Relaxed structures: amorphous SiO2/HfO2 with an oxide layer of 75% Bi and 25% Sn

Each slab has the added oxide between SiO2 below and HfO2 above. Learned potentials melted, quenched and relaxed it. DFT then relaxed only its middle, for up to 12 steps.

A slab (Bi6Hf24O109Si24Sn2), relaxed in r2SCAN:
165
Lattice="10.5 0 0 0 10.5 0 0 0 30" pbc="T T F"
O 0.493 5.216 5.312
O 2.573 7.153 5.5
O 10.473 7.84 5.755
O 10.097 2.412 5.915
Si 1.056 6.641 5.937
O 5.292 7.533 6.019
O 3.752 9.564 6.052
O 7.954 8.522 6.165
Si 0.107 3.94 6.304
O 7.368 5.939 6.38
Si 3.743 7.962 6.352
O 5.491 1.182 6.518
Si 6.806 7.455 6.635
O 10.063 10.273 6.642
Si 9.496 8.738 6.707
O 2.925 1.389 6.791
Si 4.159 0.345 6.944
Si 9.605 1.288 7.024
O 1.523 3.655 7.008
O 8.011 1.134 7.052
O 6.892 3.44 7.172
O 9.396 4.462 7.242
Si 6.64 1.864 7.449
Si 7.82 4.749 7.405
O 1.114 6.364 7.529
Si 2.595 2.684 7.681
O 3.295 7.754 7.916
O 3.906 3.559 8.001
O 6.683 7.696 8.247
O 9.544 8.254 8.268
O 10.08 1.79 8.518
O 5.128 5.672 8.469
O 4.412 10.347 8.48
Si 2.109 6.927 8.661
O 7.615 5.301 8.923
O 6.284 1.548 9.015
O 2.072 2.208 9.118
Si 4.027 4.717 9.121
Si 6.416 6.373 9.131
O 2.661 5.533 9.31
Si 0.68 1.449 9.617
Si 9.863 9.207 9.616
O 0.625 10.295 9.607
Si 5.264 0.47 9.7
O 1.748 7.78 9.965
O 8.568 10.055 9.99
O 6.084 9.735 10.36
O 4.567 4.071 10.493
O 6.357 6.529 10.744
O 4.386 0.983 10.909
O 10.05 8.24 10.929
O 9.628 4.589 11.03
O 0.321 2.115 11.053
Si 7.464 10.034 11.176
Si 1.081 7.974 11.43
O 7.452 1.002 11.822
Si 10.345 3.458 11.914
Bi 8.264 5.98 11.928
Bi 3.24 2.301 11.985
O 7.119 4.199 12.156
Sn 5.202 4.914 12.222
O 3.434 5.865 12.182
O 7.48 8.81 12.25
O 1.789 9.2 12.195
O 1.278 4.113 12.443
O 1.002 6.701 12.422
Bi 5.469 8.291 12.788
Si 2.027 5.508 12.862
O 4.824 3.16 13.136
O 9.447 3.01 13.196
Bi 7.37 2.376 13.345
O 6.078 6.369 13.335
O 2.852 0.829 13.479
Si 1.902 10.023 13.614
O 0.386 10.388 14.062
O 2.361 5.337 14.433
O 2.675 9.16 14.742
O 5.939 9.217 14.666
O 8.382 10.359 14.835
Si 9.939 0.041 15.374
O 8.102 7.755 15.376
Si 7.372 9.206 15.426
O 0.376 6.529 15.536
Si 1.449 5.356 15.76
O 0.639 3.966 15.937
Bi 3.875 10.412 15.972
O 10.097 1.467 16.072
O 7.501 2.545 16.329
Sn 9.402 3.294 16.441
O 10.235 9.302 16.411
Hf 9.583 7.44 16.621
O 7.139 9.563 17
O 8.674 5.283 17.099
O 2.365 5.63 17.067
O 2.742 1.373 17.17
O 3.255 9.022 17.377
Hf 7.24 1.976 18.183
O 9.114 2.801 18.389
O 8.536 7.612 18.443
O 0.604 7.314 18.547
O 5.798 0.49 18.643
Hf 7.442 5.736 18.614
O 0.633 0.176 18.723
O 6.051 7.261 18.744
Hf 1.929 9.035 18.735
O 6.465 3.829 18.772
Hf 2.041 1.759 18.874
O 1.381 3.76 18.93
Hf 2.071 5.723 18.987
Hf 7.194 9.205 18.96
O 8.287 0.501 19.221
O 3.869 5.256 19.728
O 2.976 7.567 19.728
O 2.959 10.477 19.782
O 3.753 2.367 19.891
O 8.651 5.699 20.14
Bi 10.061 3.768 20.168
Hf 9.954 0.107 20.334
Hf 4.761 0.528 20.322
Hf 5.12 3.783 20.334
Hf 4.814 7.133 20.306
Hf 9.861 7.339 20.259
O 8.625 8.943 20.54
O 5.734 9.091 20.627
O 0.807 5.722 20.735
O 0.633 1.836 20.774
O 0.705 8.983 20.758
O 6.136 2.045 20.86
O 6.078 5.572 20.856
O 4.834 0.29 22.466
O 10.085 0.287 22.462
O 4.834 3.794 22.468
O 10.086 3.788 22.458
O 4.834 7.29 22.469
O 10.083 7.287 22.459
O 2.114 0.286 22.665
O 7.364 0.286 22.652
O 2.115 3.785 22.662
O 7.365 3.786 22.653
O 2.115 7.288 22.664
O 7.361 7.284 22.66
Hf 1.002 2.036 22.947
Hf 6.249 2.036 22.943
Hf 1.002 5.536 22.944
Hf 1.001 9.036 22.947
Hf 6.249 9.036 22.946
Hf 6.247 5.534 22.951
Hf 8.835 0.284 24.044
Hf 8.837 3.784 24.043
Hf 8.838 7.283 24.045
Hf 3.588 0.286 24.053
Hf 3.587 3.786 24.055
Hf 3.587 7.286 24.055
O 4.884 2.039 24.42
O 10.133 2.039 24.418
O 4.884 5.537 24.43
O 10.133 5.534 24.415
O 4.886 9.039 24.424
O 10.134 9.033 24.418
O 2.442 2.037 24.479
O 7.691 2.034 24.467
O 2.441 5.537 24.474
O 7.692 5.532 24.473
O 2.443 9.037 24.478
O 7.693 9.037 24.468

A slab (Bi6Hf24O109Si24Sn2), relaxed in r2SCAN:
165
Lattice="10.5 0 0 0 10.5 0 0 0 30" pbc="T T F"
O 1.396 0.926 5.438
O 4.021 1.155 5.48
O 2.792 8.955 5.485
O 6.609 2.054 5.633
O 0.823 3.657 5.744
Si 2.76 0.124 5.898
O 9.337 1.757 5.885
O 4.261 6.503 5.935
O 4.731 3.863 6.008
Si 0.438 2.083 6.128
Si 5.057 2.26 6.166
O 1.676 6.366 6.333
Si 2.963 7.455 6.316
O 9.622 5.495 6.545
Si 7.914 2.068 6.639
Si 0.707 5.04 6.682
Si 5.08 5.308 6.733
O 6.716 5.609 6.746
O 8.079 3.522 7.343
Si 8.201 5.135 7.315
O 2.84 0.066 7.518
O 0.707 1.94 7.71
O 7.493 1.018 7.829
O 5.08 1.998 7.779
O 3.342 8.028 7.793
O 5.368 9.921 8.092
O 1.086 4.467 8.194
O 4.499 5.243 8.263
Si 3.788 9.513 8.286
Si 6.01 0.874 8.508
O 8.447 5.785 8.772
Si 0.792 3.009 8.913
O 9.438 8.29 9.406
O 9.923 3.007 9.772
O 3.471 9.586 9.848
Si 4.118 5.539 9.854
Si 9.037 6.777 9.876
O 1.923 2.429 9.984
O 10.07 0.369 10.112
O 6.042 1.208 10.071
O 2.522 5.334 10.226
O 4.404 7.115 10.234
O 10.402 6.042 10.332
Si 9.369 9.461 10.541
O 7.786 9.868 10.693
Si 9.791 1.797 10.849
O 1.867 7.745 10.806
Si 3.397 8.269 10.769
O 4.959 4.671 10.963
Si 1.365 6.211 10.963
O 7.902 6.978 11.011
Si 7.129 0.76 11.171
O 8.29 1.858 11.433
Si 1.986 2.147 11.619
O 9.97 8.966 11.943
O 0.391 1.985 12.033
O 2.749 0.792 12.203
O 3.772 8.819 12.226
O 2.639 3.384 12.351
Si 7.348 7.129 12.524
O 6.354 0.599 12.555
Si 5.064 4.999 12.588
O 1.049 5.968 12.573
O 6.432 5.84 12.802
O 6.431 8.453 12.822
O 3.791 5.929 13.034
Si 3.235 10.054 13.116
O 8.557 7.005 13.565
Si 6.155 9.862 13.552
Bi 10.465 7.801 13.651
O 5.2 3.897 13.788
Bi 2.335 4.775 13.942
O 4.613 10.204 14.092
O 2.146 9.487 14.17
O 7.2 9.987 14.763
O 1.807 6.706 15.118
Bi 6.853 4.389 15.221
Bi 3.218 8.266 15.65
O 9.694 6.441 15.896
O 6.656 6.376 15.981
Si 7.548 10.254 16.322
Bi 10.187 2.18 16.439
O 8.324 1.164 16.461
Bi 4.392 1.155 16.801
O 5.755 3.712 16.846
O 8.549 9.07 16.846
O 2.832 10.201 16.805
O 9.211 3.887 16.916
Sn 0.848 6.245 16.941
O 1.929 4.539 16.971
O 6.041 10.16 17.042
Sn 8.174 6.975 17.072
O 1.899 7.92 17.353
O 9.991 7.381 18.384
O 0.303 2.453 18.48
O 3.936 2.768 18.535
O 7.642 5.454 18.598
O 7.336 7.978 18.723
O 4.179 0.25 18.808
Hf 5.735 4.013 18.834
O 4.019 5.351 18.835
O 4.146 8.207 18.785
Hf 2.41 9.376 18.764
O 0.459 10.213 18.793
O 7.479 2.886 18.868
Hf 2.358 4.133 18.934
O 0.488 5.181 18.888
O 7.571 0.026 19.035
Hf 9.194 3.953 19.015
Hf 9.178 9.236 19.108
Hf 5.796 9.339 19.214
O 2.014 7.807 20.105
Hf 0.479 1.286 20.254
Hf 0.339 6.656 20.317
Hf 3.946 6.753 20.274
Hf 3.93 1.547 20.364
Hf 7.492 1.517 20.367
O 2.14 2.597 20.36
O 5.643 2.614 20.436
Hf 7.429 6.641 20.353
O 9.327 2.554 20.532
O 2.304 0.041 20.658
O 2.26 5.343 20.732
O 5.831 5.3 20.659
O 9.162 5.287 20.734
O 5.747 7.856 20.659
O 9.181 7.9 20.663
O 9.321 0.044 20.787
O 5.713 0.092 20.818
O 0.485 1.198 22.423
O 3.995 1.198 22.425
O 7.485 1.199 22.426
O 0.489 6.449 22.423
O 3.993 6.447 22.424
O 7.487 6.449 22.424
O 0.489 3.918 22.612
O 3.991 3.917 22.614
O 7.494 3.918 22.616
O 0.485 9.169 22.626
O 3.989 9.169 22.623
O 7.483 9.167 22.625
Hf 2.241 5.032 22.901
Hf 5.742 5.035 22.901
Hf 9.241 5.033 22.902
Hf 2.237 10.28 22.907
Hf 5.737 10.285 22.912
Hf 9.234 10.281 22.909
Hf 0.487 2.446 24.006
Hf 3.989 2.446 24.008
Hf 7.489 2.447 24.01
Hf 0.486 7.692 24.012
Hf 3.987 7.693 24.012
Hf 7.484 7.693 24.013
O 2.237 1.146 24.379
O 9.235 1.147 24.382
O 5.738 1.15 24.389
O 2.238 3.588 24.426
O 5.74 3.593 24.427
O 9.242 3.591 24.432
O 2.237 6.393 24.379
O 5.738 6.395 24.383
O 9.238 6.395 24.381
O 2.237 8.836 24.435
O 5.734 8.84 24.441
O 9.233 8.837 24.437

A slab (Bi6Hf24O109Si24Sn2), relaxed in r2SCAN:
165
Lattice="10.5 0 0 0 10.5 0 0 0 30" pbc="T T F"
O 1.267 0.123 5.477
O 2.345 2.781 5.649
O 0.49 7.967 5.581
O 6.557 0.323 5.671
O 9.202 10.196 5.717
O 3.813 0.568 5.789
O 9.549 5.747 5.969
Si 0.176 9.542 6.049
Si 2.338 1.19 6.106
O 1.743 5.409 6.134
O 5.148 8.707 6.078
O 7.135 4.186 6.295
Si 5.132 10.328 6.334
O 4.388 4.452 6.362
Si 0.481 6.482 6.367
O 7.004 6.656 6.39
Si 2.765 4.144 6.504
Si 7.849 10.387 6.602
Si 8.097 5.47 6.67
Si 6.256 7.944 7.009
Si 5.749 4.013 7.185
O 7.51 8.94 7.273
O 1.971 1.234 7.69
O 5.652 2.505 7.739
O 0.181 9.492 7.663
O 7.8 0.941 7.863
O 0.517 6.892 7.941
O 5.297 0.058 7.96
O 2.685 3.723 8.074
O 8.501 5.274 8.246
O 5.387 7.601 8.339
Si 6.307 1.23 8.511
O 5.978 4.854 8.576
Si 0.326 8.301 8.731
Si 2.272 2.344 8.819
Si 7.366 5.087 9.364
O 1.762 8.645 9.482
O 0.904 2.659 9.652
O 3.402 1.848 9.825
O 9.747 8.139 9.918
Si 5.717 7.358 9.959
O 6.286 1.349 10.109
O 7.845 3.774 10.15
O 7.05 6.429 10.186
O 6.15 8.756 10.665
O 4.518 6.707 10.853
Si 2.04 9.025 11.031
Si 0.695 2.862 11.236
Si 3.195 1.274 11.319
O 3.179 10.159 11.281
Si 9.797 8.771 11.427
O 8.505 9.712 11.53
O 0.639 9.675 11.566
Si 6.046 1.506 11.704
O 9.65 2.548 11.673
Si 8.281 3.468 11.667
O 1.002 4.342 11.783
O 1.783 1.821 11.924
O 2.37 7.703 11.881
Si 6.995 9.249 11.953
O 4.495 1.84 12.102
O 7.061 2.604 12.317
Si 3.662 6.772 12.265
O 8.423 4.907 12.356
O 6.321 0.126 12.462
O 9.894 7.692 12.622
O 3.145 5.304 12.771
Si 1.678 4.729 13.238
O 7.148 8.256 13.196
O 4.449 7.485 13.456
O 0.952 6.004 13.925
Si 10.412 7.207 14.085
O 1.505 3.461 14.236
Sn 7.964 5.154 14.237
Bi 10.358 1.89 14.528
O 8.858 3.431 14.678
O 6.184 4.894 14.864
O 9.098 6.628 14.888
O 0.438 8.4 15.036
Bi 7.682 9.023 15.113
Bi 3.623 1.052 15.159
Sn 4.689 8.244 15.245
O 5.779 9.943 15.169
O 3.108 9.451 15.365
O 6.537 7.409 15.693
O 1.46 0.923 15.799
O 8.964 1.318 16.223
Bi 7.042 2.386 16.165
Hf 1.297 9.521 16.465
O 4.563 4.153 16.832
Hf 5.886 5.634 16.809
O 4.282 7.098 16.82
O 4.308 1.181 17.013
O 7.714 4.255 16.959
Bi 9.87 4.147 17.261
O 10.248 9.82 17.632
O 7.262 1.839 18.194
O 7.189 6.437 18.194
O 2.222 9.049 18.216
Bi 8.998 7.685 18.426
O 7.663 9.58 18.443
Hf 9.017 0.691 18.531
O 2.328 2.446 18.523
Hf 3.496 4.16 18.539
O 2.34 5.902 18.5
O 9.969 2.535 18.579
O 10.018 5.705 18.576
O 4.725 9.472 18.707
O 4.924 5.636 18.946
Hf 3.827 7.586 18.872
Hf 3.971 0.941 18.985
O 4.85 2.824 19.318
O 0.057 0.537 19.986
O 0.074 7.778 20.017
Hf 6.377 9.437 20.013
Hf 6.65 2.363 20.072
Hf 1.011 2.46 20.085
Hf 1.049 5.828 20.087
Hf 6.573 6.054 20.069
Hf 1.246 9.39 20.055
O 5.321 7.686 20.3
O 5.422 0.688 20.381
O 7.42 4.207 20.428
O 7.884 7.668 20.422
O 2.594 0.585 20.453
O 7.965 0.758 20.456
O 0.108 4.147 20.509
O 2.632 4.22 20.503
O 2.604 7.73 20.506
O 6.712 5.933 22.148
O 1.468 2.433 22.158
O 6.714 2.439 22.163
O 1.46 5.937 22.162
O 1.461 9.427 22.164
O 6.715 9.428 22.157
O 3.992 2.431 22.357
O 9.241 2.435 22.352
O 3.986 5.933 22.35
O 9.239 5.935 22.361
O 3.989 9.431 22.351
O 9.24 9.436 22.364
Hf 2.877 0.681 22.643
Hf 8.128 0.685 22.647
Hf 2.876 4.182 22.641
Hf 8.125 4.185 22.642
Hf 2.871 7.682 22.645
Hf 8.127 7.684 22.642
Hf 0.212 2.435 23.741
Hf 5.46 2.432 23.746
Hf 0.21 5.934 23.749
Hf 5.462 5.932 23.733
Hf 5.461 9.43 23.739
Hf 0.212 9.434 23.751
O 1.505 0.684 24.114
O 6.754 0.682 24.115
O 1.505 4.186 24.113
O 6.755 4.189 24.114
O 1.504 7.685 24.123
O 6.753 7.679 24.11
O 4.314 0.68 24.17
O 9.565 0.691 24.175
O 4.314 4.184 24.167
O 9.563 4.183 24.171
O 4.313 7.682 24.166
O 9.562 7.685 24.176

A slab (Bi6Hf24O109Si24Sn2), relaxed in r2SCAN:
165
Lattice="10.5 0 0 0 10.5 0 0 0 30" pbc="T T F"
O 7.506 3.908 5.295
O 5.923 6.235 5.485
O 10.264 2.8 5.573
Si 8.931 3.667 6.081
O 4.933 3.802 6.128
Si 6.281 4.722 6.056
O 3.517 6.931 6.114
O 5.306 8.948 6.127
O 1.143 0.468 6.203
O 2.437 2.69 6.209
O 4.754 1.205 6.421
O 9.44 5.187 6.391
Si 5.055 7.336 6.351
Si 0.943 2.064 6.488
O 1.452 8.335 6.609
Si 3.985 2.627 6.758
O 1.377 5.684 6.934
Si 2.263 7.018 7.117
Si 4.836 10.209 7.085
Si 1.723 9.815 7.188
O 8.547 2.899 7.464
O 6.855 5.044 7.546
O 3.308 9.922 7.513
Si 10.419 5.594 7.612
O 5.298 7.05 7.938
O 0.447 2.175 8.058
O 3.798 2.827 8.362
O 10.167 6.987 8.389
O 5.816 10.239 8.391
Si 6.586 6.3 8.53
Si 9.658 3 8.643
O 7.691 7.498 8.595
O 1.031 9.946 8.609
O 2.628 7.058 8.697
O 10.247 4.505 8.795
Si 9.058 7.37 9.484
Si 6.119 0.61 9.747
O 5.759 2.207 9.766
Si 4.213 2.774 9.913
O 6.204 5.939 10.047
O 7.646 0.308 10.118
O 9.319 2.534 10.132
O 9.262 8.843 10.084
Si 1.371 9.662 10.164
Si 2.635 7.126 10.324
O 2.95 9.952 10.32
O 3.718 4.148 10.594
O 1.388 8.124 10.644
O 8.972 6.335 10.718
O 4.177 7.45 10.891
Si 8.044 9.48 10.946
O 5.33 0.005 11.022
O 3.443 1.795 10.952
O 2.056 5.866 11.122
Si 5.745 7.098 11.134
O 6.828 8.38 11.112
O 0.552 0.054 11.22
Si 3.794 0.279 11.382
O 0.954 3.561 11.433
Si 9.909 3.034 11.567
Si 2.406 4.378 11.596
O 8.811 3.982 12.26
Sn 8.101 5.756 12.374
O 8.713 9.923 12.363
O 6.186 6.348 12.504
Si 10.167 0.202 12.569
O 9.921 1.812 12.645
O 3.553 10.483 12.922
O 2.831 4.186 13.133
O 0.326 10.244 13.941
O 8.284 6.275 14.218
O 0.33 5.212 14.367
Si 4.065 10.143 14.427
Bi 1.369 3.459 14.469
O 5.681 10.202 14.668
Bi 7.326 8.278 14.784
O 3.523 8.641 14.759
O 3.433 0.823 15.375
O 9.499 8.082 15.613
O 6.038 7.159 15.931
Bi 10.021 10.203 15.926
Bi 9.692 6.007 15.963
O 3.48 5.74 16.2
Sn 4.177 7.608 16.305
O 1.492 4.098 16.625
O 1.325 9.402 16.713
Bi 6.175 0.416 16.792
O 0.907 1.544 16.838
O 7.648 9.452 16.801
Hf 2.579 0.455 17.126
O 1.097 6.647 17.113
Si 2.228 5.473 17.173
O 4.508 9.605 17.206
O 3.284 7.551 18.184
Hf 0.845 2.944 18.368
O 2.857 1.973 18.463
Hf 0.954 8.329 18.462
O 9.625 7.343 18.633
O 9.533 2.031 18.654
O 2.503 4.922 18.704
O 6.59 2.269 18.772
O 9.963 9.816 18.847
Bi 4.759 3.554 18.897
O 9.938 4.546 18.871
O 6.304 7.669 18.91
O 6.645 4.864 18.95
O 2.644 9.918 19.002
O 6.319 10.167 18.961
Hf 8.102 8.712 19.14
Hf 4.61 8.831 19.268
Hf 8.186 3.462 19.375
O 1.054 2.102 20.23
O 1.245 7.33 20.174
Hf 9.927 6.051 20.336
Hf 9.886 0.77 20.378
Hf 2.732 0.899 20.437
Hf 6.367 6.243 20.392
Hf 6.37 1.012 20.471
O 4.576 2.06 20.462
Hf 2.803 6.046 20.456
O 4.464 7.31 20.605
O 8.144 7.304 20.614
O 4.575 4.801 20.749
O 8.144 2.071 20.82
O 8.127 10.019 20.785
O 8.228 4.812 20.91
O 4.573 10.086 20.889
O 1.113 4.935 20.967
O 1.072 10.202 20.991
O 2.854 5.987 22.538
O 6.351 5.991 22.537
O 9.858 5.987 22.541
O 2.855 0.739 22.554
O 6.356 0.743 22.554
O 9.856 0.738 22.555
O 2.855 3.457 22.738
O 6.357 3.462 22.741
O 9.859 3.458 22.736
O 2.854 8.712 22.745
O 6.356 8.716 22.748
O 9.854 8.712 22.745
Hf 1.107 4.574 23.02
Hf 4.605 4.573 23.019
Hf 8.108 4.574 23.017
Hf 1.105 9.826 23.037
Hf 4.605 9.826 23.036
Hf 8.106 9.828 23.038
Hf 2.856 1.989 24.136
Hf 6.357 1.991 24.136
Hf 9.858 1.992 24.135
Hf 2.854 7.233 24.127
Hf 6.354 7.234 24.127
Hf 9.855 7.235 24.128
O 1.109 0.692 24.512
O 4.606 0.692 24.511
O 8.106 0.694 24.513
O 1.108 5.938 24.497
O 4.604 5.937 24.495
O 8.103 5.939 24.491
O 1.105 3.136 24.554
O 4.604 3.135 24.552
O 8.109 3.136 24.551
O 1.103 8.38 24.558
O 4.603 8.378 24.556
O 8.106 8.38 24.56

A slab (Bi6Hf24O109Si24Sn2), relaxed in r2SCAN:
165
Lattice="10.5 0 0 0 10.5 0 0 0 30" pbc="T T F"
O 0.204 5.249 5.442
O 2.096 7.242 5.576
O 9.776 2.42 5.697
O 7.091 1.838 5.843
O 10 7.893 5.798
O 7.37 8.236 5.781
O 4.869 7.239 5.912
O 8.949 10.359 5.907
Si 0.604 6.722 6.063
Si 8.625 1.405 6.329
Si 10.411 3.842 6.279
O 4.255 3.054 6.448
Si 3.409 7.758 6.42
Si 8.78 8.806 6.379
O 3.461 9.398 6.445
Si 6.324 7.329 6.633
Si 5.748 2.313 6.73
O 7.015 5.874 6.823
O 1.421 3.504 6.862
O 9.135 4.276 7.192
O 5.224 0.851 7.252
O 2.651 1.291 7.439
Si 2.862 2.906 7.369
Si 3.783 0.12 7.476
O 6.499 3.457 7.602
Si 7.624 4.631 7.646
O 0.657 6.54 7.68
O 3.221 7.095 7.899
O 8.755 1.414 7.972
O 8.639 8.682 8.028
O 6.136 8.044 8.097
Si 1.826 6.92 8.722
O 3.176 3.6 8.827
O 3.758 9.966 8.937
Si 7.291 8.768 8.987
O 7.843 4.937 9.21
O 7.026 10.352 9.235
Si 8.239 0.947 9.461
O 1.155 8.082 9.623
O 10.471 3.91 9.711
Si 1.75 4.064 9.771
O 1.943 5.66 9.759
O 8.013 2.461 10.004
Si 8.815 3.874 10.1
Bi 9.701 7.11 10.166
O 7.783 8.047 10.331
Si 3.935 10.238 10.546
O 9.177 0.324 10.651
O 5.274 0.616 10.867
O 2.796 0.753 11.12
O 2.147 3.345 11.107
O 4.003 8.795 11.234
O 8.458 4.266 11.645
O 0.563 1.499 11.93
Si 2.085 1.946 11.94
Si 9.665 0.798 12.167
O 9.987 7.486 12.167
Si 5.85 0.917 12.348
O 6.336 2.484 12.367
Bi 2.907 7.534 12.611
Si 7.764 3.183 12.709
O 7.084 10.476 12.727
O 8.825 1.99 12.885
O 0.787 5.313 12.989
O 9.852 10.089 13.246
O 4.616 0.618 13.368
O 2.489 2.512 13.396
O 3.483 5.628 13.401
Si 10.338 6.523 13.419
Bi 7.878 8.864 13.808
O 2.229 9.842 13.761
O 4.36 8.438 13.982
O 7.58 3.961 14.1
Hf 2.196 4.36 14.137
O 8.93 6.214 14.15
Si 3.82 9.976 14.181
O 0.662 7.509 14.483
Sn 0.573 9.733 14.937
Si 7.79 5.343 14.953
O 6.487 6.268 15.018
O 0.515 4.397 15.436
O 6.706 9.104 15.636
O 9.214 9.367 15.637
O 3.959 10.358 15.74
O 3.13 3.194 15.939
O 1.049 0.952 15.967
O 2.709 5.707 16.155
Bi 5.284 7.583 16.162
O 8.384 4.922 16.397
Sn 2.901 1.283 16.526
Bi 9.692 3.293 16.601
Bi 0.707 6.66 16.655
O 1.409 8.804 16.654
Si 2.934 4.38 17.082
Hf 7.996 9.338 17.384
O 6.804 7.674 17.785
O 6.684 0.276 17.939
O 1.561 4.045 17.894
O 4.192 4.388 18.045
O 9.563 8.019 18.101
O 9.542 0.054 18.187
O 3.722 1.044 18.271
Hf 0.872 9.36 18.546
O 9.6 4.019 18.668
O 4.373 7.551 18.725
O 1.226 7.369 19.065
O 1.14 0.804 19.26
O 6.433 3.998 19.507
Hf 6.2 7.6 19.688
Hf 6.422 0.504 19.803
Hf 1.071 4.107 19.843
O 7.72 9.138 19.795
O 2.508 9.358 19.944
Hf 9.676 0.774 20.038
Hf 4.445 4.086 19.976
O 7.822 6.263 20.041
Hf 9.463 7.442 20.012
Hf 3.033 0.862 20.106
O 7.94 1.83 20.064
Hf 8.208 4.122 20.111
O 2.617 5.387 20.148
Hf 3.06 7.367 20.113
O 2.618 2.836 20.204
O 5.043 1.986 20.509
O 10.312 9.31 20.545
O 10.343 5.68 20.618
O 5.09 6.008 20.638
O 5.28 9.392 20.571
O 10.402 2.564 20.669
O 3.821 0.586 22.216
O 9.072 0.587 22.215
O 3.821 4.086 22.217
O 9.072 4.085 22.212
O 3.821 7.585 22.213
O 9.071 7.591 22.214
O 1.1 0.59 22.409
O 6.35 0.584 22.414
O 1.1 4.089 22.411
O 6.348 4.082 22.411
O 1.099 7.591 22.406
O 6.349 7.587 22.412
Hf 5.234 2.333 22.701
Hf 10.486 2.339 22.697
Hf 5.235 5.835 22.699
Hf 10.485 5.841 22.694
Hf 5.235 9.336 22.7
Hf 10.482 9.34 22.695
Hf 2.569 0.587 23.8
Hf 7.822 0.585 23.802
Hf 2.571 4.088 23.802
Hf 7.822 4.084 23.798
Hf 2.569 7.589 23.797
Hf 7.822 7.588 23.8
O 1.424 2.34 24.226
O 3.866 2.336 24.174
O 6.675 2.336 24.228
O 9.117 2.339 24.17
O 1.425 5.841 24.221
O 3.868 5.84 24.173
O 6.677 5.835 24.223
O 9.118 5.84 24.168
O 1.419 9.34 24.225
O 3.86 9.336 24.168
O 6.67 9.336 24.233
O 9.113 9.34 24.17
